Relaxed structures from a DFT study of randomly placed interstitial H atoms in WSi2 (I4/mmm); 5.8 per 100 lattice sites

They can include metastable forms, forms that only their symmetry keeps from distorting, and reference structures, such as a clean host or a free molecule. Many lattices were held, and may come from another functional. Learned potentials proposed many of the starting structures, and made any amorphous part.

A periodic cell (11 H, 126 Si and 63 W atoms), relaxed in PBEsol with the lattice free:
200
Lattice="-11.2647 4.8265 3.9199 6.4399 9.658 7.8419 1.61 8.0533 -11.7689" pbc="T T T"
Si 1.611 8.049 -9.151
Si -1.629 11.249 -9.162
Si 1.641 11.256 -9.141
W 0.015 6.432 -7.842
W -3.234 9.651 -7.844
W 0.015 9.666 -7.844
W 3.221 9.664 -7.844
H -1.602 9.619 -6.941
H -4.847 12.877 -6.936
Si 1.638 8.049 -6.564
Si 1.648 11.291 -6.556
Si -1.604 7.872 -6.527
Si -4.871 11.116 -6.525
Si -8.047 11.263 -6.54
Si -1.588 11.414 -6.539
Si 0.03 6.263 -5.261
Si -3.219 9.499 -5.263
Si 0.051 9.791 -5.255
Si -3.224 13.049 -5.267
Si -3.239 6.399 -5.215
Si -6.487 9.624 -5.233
Si 3.226 9.67 -5.225
Si -6.472 12.888 -5.217
Si 0.053 12.916 -5.237
Si 3.225 12.896 -5.223
H 0.012 8.014 -4.83
H -3.22 11.283 -4.837
W -1.605 4.831 -3.923
W -4.831 8.036 -3.93
W -1.616 8.042 -3.919
W 1.619 8.055 -3.919
W -8.041 11.264 -3.929
W -4.846 11.281 -3.936
W -1.585 11.257 -3.94
W 1.616 11.279 -3.925
W 4.822 11.282 -3.921
W -4.835 14.498 -3.934
W -1.603 14.502 -3.938
W 1.617 14.501 -3.927
W 4.831 14.494 -3.926
H -4.878 9.66 -3.027
H -1.587 12.88 -3.027
Si 0.003 3.213 -2.627
Si -3.22 6.42 -2.626
Si 0.014 6.415 -2.61
Si -9.638 9.626 -2.639
Si -6.602 9.647 -2.578
Si -3.088 9.653 -2.569
Si 0.027 9.67 -2.608
Si 3.22 9.669 -2.618
Si -6.455 12.887 -2.621
Si -3.363 12.908 -2.572
Si 0.161 12.894 -2.582
Si 3.234 12.897 -2.621
Si -6.441 16.113 -2.625
Si -3.225 16.112 -2.63
Si 0.014 16.114 -2.631
Si 3.226 16.105 -2.633
Si 6.435 16.095 -2.618
Si -4.837 4.812 -1.312
Si -1.608 4.806 -1.318
Si 1.615 4.824 -1.304
Si -8.067 8.009 -1.291
Si -4.846 8.02 -1.307
Si -1.581 8.032 -1.317
Si 1.627 8.052 -1.298
Si -8.069 11.286 -1.292
Si -4.857 11.27 -1.283
Si -1.581 11.277 -1.283
Si 1.652 11.263 -1.291
Si 4.818 11.295 -1.284
Si -4.862 14.522 -1.305
Si -1.594 14.517 -1.306
Si 1.632 14.516 -1.296
Si 4.837 14.488 -1.304
Si -4.834 17.714 -1.308
Si -1.61 17.7 -1.316
Si 1.616 17.704 -1.317
Si 4.839 17.689 -1.323
H -3.227 20.926 -0.91
W 0.008 0.011 0.006
W -3.216 3.217 0.003
W 0.011 3.218 -0.005
W -6.44 6.43 -0.003
W -3.244 6.412 -0.017
W 0.007 6.445 0
W 3.21 6.44 0.004
W -9.645 9.65 -0.002
W -6.447 9.658 -0.013
W -3.207 9.667 -0.001
W 0.023 9.676 -0.012
W 3.222 9.664 0.002
W -6.449 12.881 -0.006
W -3.224 12.865 -0.02
W 0.014 12.886 -0.014
W 3.22 12.887 -0.003
W -3.223 16.107 -0.016
W 0.002 16.098 -0.01
W 3.224 16.1 -0.005
W -3.215 19.3 -0.002
W -0.002 19.305 -0.009
H -1.617 6.433 0.899
H -3.185 8.036 0.929
H -3.229 14.487 0.896
Si -1.605 1.601 1.294
Si -1.579 4.669 1.328
Si -8.047 4.84 1.275
Si -4.861 4.802 1.277
Si 1.618 4.831 1.298
Si -8.058 8.041 1.298
Si -4.988 8.056 1.314
Si 1.637 8.06 1.306
Si -8.049 11.263 1.301
Si -4.863 11.289 1.291
Si -1.575 11.304 1.293
Si 1.632 11.283 1.297
Si 4.833 11.268 1.301
Si -4.981 14.495 1.341
Si -1.465 14.49 1.333
Si 1.619 14.484 1.297
Si 4.814 14.456 1.285
Si -4.834 17.711 1.297
Si -1.613 17.696 1.29
Si 1.587 17.668 1.28
Si -1.407 8.213 1.37
Si -6.442 3.199 2.597
Si -3.242 6.276 2.597
Si -9.658 6.436 2.611
Si -6.463 6.429 2.608
Si 0.048 6.43 2.64
Si 3.224 6.449 2.624
Si -6.461 9.682 2.629
Si 0.064 9.718 2.649
Si 3.23 9.666 2.625
Si -3.227 9.841 2.599
Si -6.459 12.863 2.638
Si -3.223 12.874 2.633
Si 0.024 12.868 2.632
Si 3.225 12.875 2.624
Si 6.441 12.859 2.619
Si -3.227 16.108 2.631
Si 0.008 16.103 2.629
Si -3.217 19.301 2.613
H -3.211 8.059 2.965
W -8.058 4.824 3.914
W -4.826 4.829 3.921
W -1.601 4.829 3.911
W 1.608 4.834 3.922
W -8.05 8.049 3.915
W -4.838 8.05 3.91
W -1.588 8.063 3.905
W 1.613 8.058 3.921
W 4.824 8.052 3.929
W -4.838 11.271 3.921
W -1.603 11.274 3.917
W 1.619 11.283 3.924
W 4.832 11.275 3.92
W -4.834 14.484 3.911
W -1.606 14.484 3.908
W 1.611 14.487 3.92
W -4.823 17.704 3.917
W -1.605 17.691 3.917
Si -9.656 6.442 5.217
Si 3.207 6.426 5.208
Si -3.182 6.471 5.216
Si 0.014 6.456 5.219
Si -6.445 9.677 5.225
Si -3.213 9.68 5.23
Si 0.009 9.671 5.226
Si 3.212 9.688 5.209
Si -6.441 12.886 5.228
Si -3.221 12.883 5.222
Si 0.002 12.882 5.221
Si 3.221 12.876 5.219
Si -3.224 16.081 5.215
Si -0.011 16.073 5.219
Si -6.464 6.602 5.253
Si -4.815 8.084 6.549
Si -1.59 8.066 6.54
Si 1.614 8.058 6.539
Si 4.682 8.05 6.5
Si -4.831 11.274 6.544
Si -1.607 11.27 6.539
Si 1.61 11.268 6.541
Si 4.831 11.27 6.538
Si -4.83 14.481 6.541
Si -1.618 14.471 6.533
Si -8.075 8.074 6.554
W -6.442 9.656 7.839
W -3.214 9.652 7.837
W 0.009 9.656 7.837
W 3.225 9.663 7.844
W -3.216 12.869 7.845
W -0.002 12.873 7.838
W -3.218 16.091 7.838
Si -4.829 11.246 9.122
Si -1.597 11.24 9.119
Si 1.607 11.26 9.13
Si -4.829 14.503 9.123
Si -3.082 12.862 10.414

A periodic cell (11 H, 126 Si and 63 W atoms), relaxed in PBEsol with the lattice free:
200
Lattice="-11.2691 4.8255 3.922 6.4397 9.655 7.8395 -1.607 8.0506 -11.7675" pbc="T T T"
Si -1.604 8.055 -9.169
W -3.217 9.671 -7.854
W -6.436 9.664 -7.846
W 0.004 9.664 -7.85
W -9.664 12.873 -7.846
W -6.442 12.876 -7.837
W -3.209 12.873 -7.84
H -3.237 8.05 -6.943
Si -8.066 11.25 -6.565
Si -1.597 11.25 -6.566
Si -11.27 11.271 -6.554
Si -4.83 11.254 -6.564
Si -4.978 8.053 -6.508
Si -1.476 8.058 -6.522
Si 1.613 14.291 -6.485
Si -6.589 12.879 -5.269
Si -3.078 12.882 -5.27
Si -3.227 6.419 -5.218
Si -0.011 6.425 -5.225
Si -9.657 9.669 -5.244
Si -6.451 9.686 -5.218
Si -3.222 9.682 -5.22
Si 0.015 9.695 -5.228
Si -9.671 12.877 -5.233
Si -0.017 12.856 -5.21
Si -0.013 16.092 -5.207
Si 3.253 16.088 -5.208
H -4.839 12.872 -4.832
H -4.828 16.1 -4.836
W -1.604 4.828 -3.924
W -1.614 8.049 -3.94
W -8.042 8.05 -3.922
W -4.827 8.051 -3.921
W -11.271 11.27 -3.927
W -8.054 11.271 -3.913
W -4.823 11.264 -3.908
W -1.612 11.271 -3.922
W 1.609 11.269 -3.913
W -8.049 14.489 -3.924
W -4.825 14.488 -3.906
W -1.609 14.49 -3.926
W 1.608 14.479 -3.933
W -8.044 17.703 -3.924
H 0.001 8.008 -3.023
Si 0.001 3.206 -2.613
Si 0.003 6.284 -2.573
Si -6.434 6.422 -2.633
Si -3.208 6.427 -2.632
Si -6.437 9.658 -2.646
Si -3.191 9.654 -2.642
Si -9.686 9.767 -2.62
Si -0.015 9.774 -2.598
Si -9.668 12.906 -2.637
Si -6.453 12.905 -2.619
Si -3.191 12.912 -2.616
Si -0.004 12.911 -2.627
Si 3.224 12.905 -2.638
Si -9.657 16.092 -2.624
Si -6.444 16.1 -2.608
Si -3.203 16.108 -2.607
Si 0.009 16.106 -2.625
Si 3.218 16.1 -2.634
Si -4.859 4.847 -1.277
Si -1.601 4.828 -1.263
Si -11.295 8.046 -1.291
Si -8.171 8.03 -1.319
Si -4.676 8.045 -1.34
Si -1.616 8.043 -1.285
Si 1.628 8.047 -1.286
Si -8.164 11.279 -1.326
Si -4.665 11.269 -1.338
Si -1.621 11.282 -1.289
Si 1.501 11.295 -1.322
Si -8.046 14.498 -1.3
Si -4.822 14.495 -1.297
Si -1.607 14.497 -1.3
Si 1.61 14.497 -1.31
Si -8.01 17.689 -1.284
Si -4.823 17.708 -1.301
Si -1.605 17.713 -1.305
Si 1.603 17.709 -1.326
Si -4.826 20.919 -1.304
H -6.413 8.039 -0.911
H -6.396 11.266 -0.907
H 3.264 11.27 -0.901
W -0.002 0.001 -0.002
W -3.223 3.229 -0.004
W 0.005 3.222 -0.001
W -9.668 6.429 -0.005
W -6.448 6.43 0.009
W -3.22 6.436 0.003
W 0.004 6.433 -0.008
W 3.221 9.649 0.005
W -9.659 9.656 -0.01
W -6.445 9.652 0.017
W -3.216 9.652 0.009
W -0.002 9.66 -0.012
W -9.649 12.879 -0.009
W -6.441 12.881 0.004
W -3.214 12.883 0.007
W -0.002 12.887 -0.005
W 3.222 12.894 0.003
W -6.433 16.09 0.004
W -3.213 16.098 -0.002
W 0.005 16.098 -0.007
W 3.221 16.084 -0.016
W -6.435 19.313 -0.004
W -3.215 19.315 -0.007
Si -1.614 1.615 1.293
Si -8.061 4.821 1.308
Si -4.829 4.822 1.31
Si -1.604 4.82 1.306
Si 1.608 4.828 1.297
Si -8.068 8.035 1.322
Si -4.841 8.023 1.312
Si -1.582 8.022 1.294
Si 1.605 8.043 1.296
Si -8.062 11.264 1.32
Si -4.834 11.267 1.307
Si -1.581 11.272 1.29
Si 1.595 11.271 1.304
Si -8.051 14.472 1.288
Si -4.829 14.478 1.274
Si -1.584 14.51 1.283
Si 1.604 14.491 1.291
Si 4.825 14.494 1.289
Si -4.813 17.732 1.275
Si -1.613 17.711 1.287
Si -6.445 3.223 2.62
Si -3.223 3.222 2.617
Si 0 3.215 2.609
Si -9.661 6.424 2.629
Si -6.444 6.425 2.627
Si -3.217 6.418 2.623
Si -0.002 6.423 2.614
Si 3.218 6.421 2.603
Si -3.213 9.504 2.586
Si -9.633 9.636 2.638
Si -6.443 9.648 2.629
Si 0 9.651 2.61
Si 3.216 9.653 2.599
Si -6.444 12.87 2.621
Si 0.004 12.882 2.613
Si 3.214 12.889 2.599
Si -3.21 13.014 2.585
Si -6.286 16.093 2.569
Si -3.21 16.091 2.597
Si -0.012 16.08 2.624
Si -6.437 19.322 2.605
H -3.211 11.256 3.015
W 1.611 4.823 3.918
W -8.05 8.043 3.922
W -4.835 8.044 3.928
W -1.597 8.044 3.926
W 1.597 8.048 3.91
W -8.048 11.269 3.918
W -4.835 11.267 3.925
W -1.59 11.269 3.925
W 1.596 11.269 3.907
W 4.839 11.266 3.911
W -4.832 14.48 3.918
W -1.607 14.484 3.92
W 1.605 14.486 3.917
W -4.843 17.707 3.906
H 3.216 7.881 4.785
H 3.219 11.415 4.787
H -3.234 17.61 4.8
Si -9.663 6.437 5.216
Si -6.478 6.431 5.197
Si -3.218 6.435 5.192
Si 0.03 6.431 5.197
Si -6.455 9.673 5.209
Si -3.215 9.665 5.22
Si 0.013 9.678 5.212
Si -6.437 12.87 5.219
Si -3.214 12.865 5.24
Si 0.001 12.879 5.225
Si -6.432 16.096 5.229
Si 3.219 9.652 5.275
Si 3.212 13.064 5.279
Si -3.229 15.907 5.265
Si -8.059 8.048 6.537
Si -4.976 8.043 6.499
Si -1.462 8.054 6.503
Si -4.829 11.255 6.545
Si -1.603 11.266 6.552
Si 1.584 11.279 6.564
Si 4.858 11.273 6.561
Si -4.854 14.456 6.557
Si -1.589 14.456 6.562
W -3.219 9.661 7.846
W 0.003 9.658 7.842
W 3.218 9.658 7.829
W -6.432 12.867 7.837
W -3.225 12.865 7.841
W 0 12.879 7.846
Si -4.827 11.262 9.146
Si -1.608 11.268 9.146
Si 1.614 11.273 9.143
Si -4.825 14.474 9.149

A periodic cell (11 H, 126 Si and 63 W atoms), relaxed in PBEsol with the lattice free:
200
Lattice="-4.8279 -4.8264 11.754 -9.6633 9.6552 -0.0021 -6.4444 -9.6556 -7.8399" pbc="T T T"
W -6.443 -9.648 -7.836
W -9.66 -6.44 -7.838
Si -8.056 -8.043 -6.543
Si -11.286 -4.825 -6.543
Si -14.496 -1.616 -6.547
Si -9.683 -6.454 -5.211
Si -6.443 -6.451 -5.208
Si -12.883 -3.224 -5.227
Si -9.677 -3.195 -5.206
Si -16.1 -0.003 -5.237
Si -12.907 -0.023 -5.217
W -8.055 -8.035 -3.913
W -11.276 -4.827 -3.929
W -8.057 -4.828 -3.927
W -4.827 -4.822 -3.928
W -14.498 -1.615 -3.927
W -11.277 -1.606 -3.924
W -8.052 -1.61 -3.915
W -14.494 1.612 -3.924
W -11.272 1.59 -3.942
H -8.066 -9.652 -2.979
H -11.269 3.216 -3.044
Si -9.829 -9.65 -2.596
Si -12.882 -6.425 -2.631
Si -9.689 -6.411 -2.636
Si -6.428 -6.41 -2.634
Si -16.079 -3.241 -2.645
Si -12.874 -3.221 -2.642
Si -9.664 -3.217 -2.629
Si -6.446 -3.212 -2.621
Si -3.22 -3.21 -2.617
Si -15.948 0.001 -2.61
Si -12.874 -0.003 -2.629
Si -9.659 -0.007 -2.622
Si -6.439 -0.003 -2.619
Si -13.017 3.229 -2.588
Si -9.527 3.204 -2.588
Si -11.298 -8.016 -1.293
Si -8.062 -7.871 -1.327
Si -14.482 -4.825 -1.321
Si -11.27 -4.82 -1.311
Si -8.051 -4.815 -1.309
Si -4.841 -4.795 -1.293
Si -17.711 -1.771 -1.326
Si -14.482 -1.635 -1.316
Si -11.259 -1.61 -1.324
Si -8.05 -1.609 -1.302
Si -4.83 -1.604 -1.299
Si -1.612 -1.603 -1.297
Si -14.494 1.62 -1.29
Si -11.266 1.591 -1.297
Si -8.033 1.581 -1.29
Si -4.831 1.599 -1.298
Si -11.274 4.848 -1.291
Si -8.085 4.801 -1.257
H -8.059 -9.645 -0.948
W -9.681 -9.656 -0.009
W -16.076 -6.403 -0.037
W -12.887 -6.425 -0.003
W -9.676 -6.432 0.003
W -6.438 -6.436 0.005
W -16.099 -3.224 -0.005
W -12.885 -3.23 -0.017
W -9.667 -3.222 -0.006
W -6.446 -3.219 0.009
W -3.213 -3.216 0.005
W -16.096 0 -0.01
W -12.887 0.013 -0.017
W -9.671 0 0.007
W -6.438 -0.002 0.011
W -3.219 0.003 0.003
W -12.885 3.221 -0.016
W -9.663 3.209 -0.013
W -6.439 3.215 -0.003
W -9.663 6.436 -0.003
H -12.894 -1.606 0.888
Si -11.282 -11.275 1.293
Si -11.29 -8.058 1.282
Si -14.358 -8.046 1.329
Si -8.059 -8.049 1.289
Si -14.482 -4.827 1.292
Si -11.29 -4.805 1.281
Si -8.066 -4.825 1.266
Si -4.809 -4.824 1.269
Si -17.724 -4.705 1.325
Si -17.727 -1.615 1.303
Si -14.634 -1.611 1.328
Si -11.146 -1.634 1.317
Si -8.061 -1.606 1.271
Si -4.816 -1.61 1.268
Si -1.594 -1.59 1.281
Si -14.475 1.603 1.285
Si -11.285 1.632 1.28
Si -8.049 1.633 1.28
Si -4.82 1.631 1.283
Si -11.253 4.809 1.278
Si -8.047 4.827 1.298
Si -12.884 -9.68 2.614
Si -9.666 -9.652 2.603
Si -16.085 -6.414 2.641
Si -12.877 -6.418 2.624
Si -9.808 -6.425 2.575
Si -6.304 -6.429 2.579
Si -19.348 -3.214 2.62
Si -16.093 -3.245 2.621
Si -12.878 -3.239 2.632
Si -9.662 -3.24 2.631
Si -6.582 -3.223 2.577
Si -3.074 -3.221 2.572
Si -16.112 0.037 2.613
Si -12.883 0.026 2.625
Si -9.788 0.032 2.594
Si -6.297 0.004 2.576
Si -3.217 0.003 2.604
Si -12.867 3.227 2.611
Si -9.657 3.224 2.614
Si -6.441 3.224 2.614
Si -9.648 6.432 2.608
H -8.066 -6.43 3.017
H -4.83 -3.224 3.013
H -8.03 -0.006 3.024
W -11.269 -11.273 3.913
W -8.056 -8.051 3.924
W -14.485 -8.042 3.905
W -11.271 -8.032 3.909
W -17.719 -4.822 3.903
W -14.485 -4.825 3.915
W -11.27 -4.827 3.921
W -8.052 -4.82 3.927
W -4.833 -4.837 3.923
W -17.729 -1.604 3.903
W -14.482 -1.604 3.9
W -11.272 -1.61 3.906
W -8.053 -1.628 3.926
W -4.835 -1.605 3.926
W -14.489 1.619 3.912
W -11.273 1.619 3.915
W -8.048 1.619 3.922
W -4.837 1.61 3.92
W -11.274 4.83 3.912
W -8.047 4.825 3.905
W -11.274 8.033 3.922
H -11.295 -9.655 4.817
H -16.103 -1.617 4.806
Si -16.106 -6.447 5.211
Si -12.882 -6.438 5.219
Si -9.68 -6.43 5.236
Si -6.433 -6.426 5.238
Si -16.103 -3.369 5.25
Si -19.326 -3.224 5.211
Si -12.88 -3.222 5.216
Si -9.674 -3.216 5.228
Si -6.452 -3.222 5.238
Si -3.226 -3.236 5.219
Si -12.873 0 5.209
Si -9.676 -0.003 5.225
Si -6.447 -0.001 5.234
Si -12.882 3.226 5.21
Si -9.654 3.224 5.198
Si -13.037 -9.655 5.26
Si -9.536 -9.651 5.256
Si -16.086 0.143 5.251
Si -14.464 -4.847 6.545
Si -11.268 -4.828 6.545
Si -4.838 -4.827 6.548
Si -17.726 -1.624 6.54
Si -14.463 -1.622 6.53
Si -11.275 -1.618 6.536
Si -8.052 -1.622 6.545
Si -14.465 1.624 6.543
Si -11.274 1.605 6.504
Si -8.036 1.613 6.522
Si -11.273 4.826 6.513
Si -11.281 -8.022 6.557
Si -8.058 -8.008 6.563
Si -8.055 -4.824 6.554
Si -4.85 -1.635 6.555
W -9.661 -6.431 7.84
W -6.431 -6.436 7.84
W -12.881 -3.223 7.834
W -9.664 -3.214 7.84
W -6.439 -3.222 7.841
W -16.097 0.017 7.814
W -12.887 -0.006 7.827
W -9.667 0.001 7.833
W -6.446 -0.003 7.834
W -12.879 3.214 7.835
W -12.885 6.428 7.831
H -9.669 1.631 8.716
H -11.248 3.176 8.72
Si -8.051 -4.828 9.137
Si -4.842 -4.829 9.139
Si -11.262 -1.627 9.138
Si -8.051 -1.62 9.132
Si -14.504 1.61 9.137
Si -11.425 1.44 9.221
Si -6.446 -3.225 10.458
Si -9.638 -0.028 10.479
Si -12.914 3.234 10.477
W -11.27 1.61 11.736
